Relaxed surfaces of HgZn2MgSe4 (I-4)

Miller indices refer to the conventional cell with roughly a = 5.8 Å, c = 11.6 Å. A slab's termination, or an adsorbate's site, needn't be the most stable one. Unless it was free, the lattice is the bulk crystal's, which may come from another functional.

A (001) slab (3 Hg, 3 Mg, 12 Se and 6 Zn atoms), relaxed in r2SCAN+rVV10 with the first 14 atoms held:
24
Lattice="5.8646 0 0 0 5.8646 0 0 0 31.6215" pbc="T T F"
Se 4.444 1.324 11.445
Se 1.421 4.541 11.445
Zn 0 0 12.927
Hg 2.932 2.932 12.927
Se 1.324 1.421 14.41
Se 4.541 4.444 14.41
Mg 2.932 0 15.811
Zn 0 2.932 15.811
Se 4.353 1.609 17.212
Se 1.511 4.256 17.212
Hg 0 0 18.694
Zn 2.932 2.932 18.694
Se 1.609 1.511 20.177
Se 4.256 4.353 20.177
Hg 0 0 8.327
Se 1.773 1.667 8.56
Se 4.092 4.198 8.56
Zn 2.932 0 10.016
Mg 0 2.932 10.022
Zn 2.932 0 21.601
Mg 0 2.932 21.59
Se 4.235 1.535 23.066
Se 1.63 4.329 23.066
Zn 0 0 23.181

A (110) slab (6 Hg, 6 Mg, 24 Se and 12 Zn atoms), relaxed in r2SCAN+rVV10:
48
Lattice="8.2938 0 0 0 11.5343 0 0 0 26.7607" pbc="T T F"
Se 4.272 10.506 6.826
Se 0.228 4.63 6.9
Zn 1.118 2.924 8.007
Mg 4.146 8.481 8.08
Zn 4.247 0.073 8.851
Se 6.038 1.768 9.019
Zn 8.179 5.676 8.966
Se 2.011 7.318 9.107
Se 6.162 7.173 9.161
Se 2.002 1.276 9.336
Hg 7.765 0.13 9.76
Hg 3.975 5.834 9.9
Se 4.14 10.134 11.04
Se 8.206 4.372 11.115
Zn 6.294 2.816 11.178
Zn 2.226 8.61 11.159
Mg 6.146 8.53 11.339
Mg 1.918 2.785 11.391
Se 0.082 9.849 11.425
Se 4.173 4.008 11.623
Se 6.409 1.415 13.227
Se 2.236 7.188 13.205
Zn 0.018 11.422 13.32
Hg 4.159 11.484 13.342
Zn 4.129 5.655 13.441
Hg 8.282 5.716 13.418
Se 6.032 7.182 13.533
Se 1.911 1.421 13.556
Se 8.267 9.775 15.138
Se 4.065 4.081 15.335
Mg 6.295 2.763 15.422
Mg 2.229 8.552 15.37
Zn 1.921 2.843 15.601
Zn 6.147 8.583 15.583
Se 4.234 10.14 15.646
Se 0.007 4.367 15.72
Hg 0.172 0.067 16.861
Hg 4.676 5.897 17.001
Se 2.145 7.044 17.424
Se 6.279 1.406 17.6
Se 2.136 1.551 17.654
Se 6.403 7.535 17.742
Zn 4.262 11.444 17.795
Zn 8.194 5.84 17.91
Mg 0.001 2.714 18.68
Zn 3.029 8.691 18.754
Se 8.168 4.739 19.935
Se 3.919 10.397 19.861

A (001) slab (3 Hg, 3 Mg, 12 Se and 6 Zn atoms), relaxed in r2SCAN+rVV10 with the first 12 atoms held:
24
Lattice="5.8646 0 0 0 5.8646 0 0 0 30.139" pbc="T T F"
Zn 0 0 11.445
Hg 2.932 2.932 11.445
Se 1.324 1.421 12.927
Se 4.541 4.444 12.927
Mg 2.932 0 14.328
Zn 0 2.932 14.328
Se 4.353 1.609 15.729
Se 1.511 4.256 15.729
Hg 0 0 17.212
Zn 2.932 2.932 17.212
Se 1.609 1.511 18.694
Se 4.256 4.353 18.694
Se 2.132 2.016 7.19
Se 3.732 3.848 7.19
Mg 0 2.932 8.504
Zn 2.932 0 8.572
Se 4.494 1.295 9.958
Se 1.37 4.57 9.958
Zn 2.932 0 20.116
Mg 0 2.932 20.108
Se 4.234 1.534 21.584
Se 1.63 4.331 21.584
Zn 0 0 21.734
Hg 2.932 2.932 24.748

A (102) slab (5 Hg, 5 Mg, 20 Se and 10 Zn atoms), relaxed in r2SCAN+rVV10 with the first 8 atoms held:
40
Lattice="5.8646 0 0 0 16.4504 0 0 0 22.744" pbc="T T F"
Se 4.541 1.991 11.282
Zn 0 4.044 11.343
Mg 0 8.156 11.343
Se 4.256 10.152 11.346
Hg 0 12.269 11.343
Se 4.353 14.455 11.272
Zn 0 16.381 11.343
Se 4.444 6.027 11.472
Se 4.505 6.171 6.936
Se 4.257 2.235 7.031
Se 4.171 14.324 7.084
Se 4.264 10.152 7.178
Hg 5.432 0.046 7.717
Zn 5.475 4.146 7.734
Zn 5.487 8.196 7.714
Mg 5.478 12.278 7.723
Hg 3.076 6.158 9.141
Mg 2.947 2.039 9.224
Se 1.447 8.286 9.248
Zn 2.963 10.23 9.221
Se 1.633 12.301 9.23
Zn 2.989 14.361 9.196
Se 1.381 4.07 9.327
Se 1.551 16.344 9.423
Se 1.469 4.103 13.318
Se 1.631 8.125 13.329
Se 1.375 16.319 13.365
Zn 2.964 6.058 13.47
Zn 2.977 10.171 13.481
Se 1.535 12.166 13.505
Mg 2.95 14.302 13.458
Hg 3.071 1.957 13.551
Zn 5.466 12.255 14.902
Mg 5.484 3.959 15.02
Hg 5.448 8.099 14.959
Zn 5.479 16.285 14.971
Se 4.246 10.319 15.545
Se 4.116 5.98 15.606
Se 4.389 14.267 15.561
Se 4.434 1.806 15.791

A (103) slab (8 Hg, 8 Mg, 32 Se and 16 Zn atoms), relaxed in r2SCAN+rVV10 with the first 22 atoms held:
64
Lattice="10.9199 0 0 3.1496 11.2984 0 0 0 27.1816" pbc="T T F"
Se 1.474 0.963 11.522
Se 3.048 6.612 11.522
Zn 4.621 4.8 11.983
Zn 6.195 10.449 11.983
Se 5.277 0.004 12.497
Se 6.851 5.653 12.497
Mg 8.506 3.717 12.787
Mg 10.081 9.366 12.787
Se 10.822 4.741 13.18
Se 12.397 10.391 13.18
Hg 1.471 2.634 13.591
Hg 3.046 8.283 13.591
Se 3.956 3.51 13.949
Se 5.531 9.16 13.949
Zn 5.356 1.551 14.395
Zn 6.931 7.2 14.395
Se 7.669 2.28 14.738
Se 9.244 7.929 14.738
Zn 9.241 0.468 15.198
Zn 10.816 6.117 15.198
Se 0.552 1.321 15.713
Se 2.127 6.97 15.713
Se 3.995 6.557 7.305
Se 2.578 1.039 7.397
Se 7.838 5.326 8.088
Hg 3.718 11.145 8.11
Se 9.375 11.091 8.052
Zn 5.454 5.12 8.318
Zn 7.088 10.65 8.477
Se 11.615 4.502 9.057
Zn 9.345 3.908 9.234
Zn 10.572 9.476 9.206
Mg 3.84 7.8 9.387
Se 13.014 9.828 9.419
Mg 2.246 2.567 9.549
Se 4.64 3.441 9.948
Se 6.138 9.049 9.97
Hg 7.688 6.829 10.209
Hg 6.133 1.297 10.295
Se 8.645 2.158 10.733
Se 10.184 7.782 10.783
Zn 11.715 5.763 11.093
Zn 10.091 0.256 11.248
Mg 5.381 10.716 15.929
Mg 3.679 4.972 16.092
Se 6.096 5.969 16.35
Se 4.574 0.336 16.388
Hg 7.697 3.847 16.94
Hg 9.296 9.479 16.95
Se 10.16 4.838 17.203
Se 11.792 10.426 17.15
Zn 11.687 2.922 17.639
Zn 13.055 8.261 17.786
Se 4.606 9.058 17.786
Zn 4.69 2.161 17.935
Zn 6.581 7.601 17.987
Se 2.966 3.737 18.185
Mg 8.504 1.072 18.756
Mg 10.39 6.755 18.925
Se 6.681 2.729 19.103
Hg 3.929 11.051 19.073
Se 8.41 8.353 19.176
Se 10.718 1.889 19.746
Se 12.468 7.558 19.893
